Relaxed structures: In0.25Ga0.75As0.1875Sb0.8125/In0.25Al0.75As0.125Sb0.875 on GaSb(001)

Each layer is strained to the substrate's lattice, and an alloy is one quasirandom cell.

A superlattice of the two layers (Al18As7Ga17In13Sb41), relaxed in r2SCAN:
96
Lattice="8.6394 0 0 0 8.6394 0 0 0 37.2508" pbc="T T T"
Ga 8.636 4.259 0.613
In 0.093 0.046 0.694
Ga 4.329 4.341 0.762
Ga 4.215 8.608 0.84
Sb 2.124 4.387 2.192
Sb 6.521 4.371 2.23
As 2.211 8.559 2.279
Sb 6.424 8.588 2.267
Ga 2.149 6.55 3.734
In 2.157 2.084 3.784
Ga 6.507 6.492 3.809
In 6.498 2.155 3.927
Sb 0.021 6.512 5.335
Sb 4.314 6.497 5.294
Sb 0.055 2.127 5.606
Sb 4.279 2.133 5.554
Ga 0 4.403 6.942
Ga 4.322 4.384 6.879
Ga 0.088 8.547 7.04
Ga 4.247 8.564 6.984
Sb 2.194 4.447 8.385
As 2.189 8.499 8.397
Sb 6.444 4.365 8.461
Sb 6.465 8.606 8.478
In 2.173 2.07 9.844
Ga 2.259 6.561 9.937
Ga 6.456 2.161 9.962
Ga 6.361 6.496 10.042
Sb 0.024 6.451 11.376
As 4.278 6.527 11.419
Sb 8.584 2.218 11.511
Sb 4.364 2.137 11.551
Ga 4.303 4.481 12.844
Ga 0.013 4.393 12.988
Ga 4.263 8.499 12.963
In 0.082 8.592 13.13
Sb 2.215 4.431 14.45
Sb 6.426 4.465 14.43
As 2.326 8.519 14.515
Sb 6.34 8.519 14.569
In 2.273 2.073 15.982
Ga 2.25 6.565 16.03
In 6.386 2.207 16.062
Ga 6.405 6.456 16.153
Sb 0.035 6.511 17.475
Sb 0.028 2.14 17.604
Sb 4.295 6.491 17.761
Sb 4.303 2.149 17.882
In 0.046 4.366 19.235
Al 4.291 4.334 19.333
In 8.624 8.599 19.297
Al 4.334 8.626 19.394
Sb 6.434 4.328 20.883
Sb 2.204 0.014 20.977
Sb 6.436 0.002 21.021
Sb 2.223 4.319 20.958
Al 2.08 2.18 22.522
Al 6.576 2.223 22.504
Al 6.455 6.427 22.487
Al 2.188 6.475 22.469
As 0.005 2.277 23.911
Sb 4.333 2.185 23.976
Sb 0.015 6.364 23.963
Sb 4.307 6.442 24.055
In 8.615 0.101 25.435
Al 4.341 0.021 25.492
Al 0.084 4.195 25.512
Al 4.226 4.278 25.596
Sb 2.24 0.093 27.046
As 2.15 4.201 26.952
Sb 6.48 4.293 27.034
Sb 6.396 0.008 27.129
Al 2.203 2.284 28.52
In 2.192 6.354 28.525
Al 6.436 2.18 28.629
Al 6.437 6.445 28.61
Sb 0.028 2.192 30.018
Sb 8.569 6.451 30.121
Sb 4.291 2.195 30.189
Sb 4.38 6.453 30.299
In 0.022 0.034 31.757
Al 4.306 0.051 31.781
Al 4.342 4.274 31.823
In 8.605 4.286 31.829
Sb 2.234 0.046 33.438
Sb 6.413 0.066 33.409
Sb 2.244 4.279 33.415
Sb 6.383 4.265 33.496
Al 2.207 6.466 34.878
Al 6.425 6.509 34.895
Al 2.092 2.183 35.033
Al 6.545 2.14 35.084
Sb 0.006 6.407 36.323
As 0.019 2.226 36.416
Sb 4.304 6.5 36.495
Sb 4.296 2.134 36.566
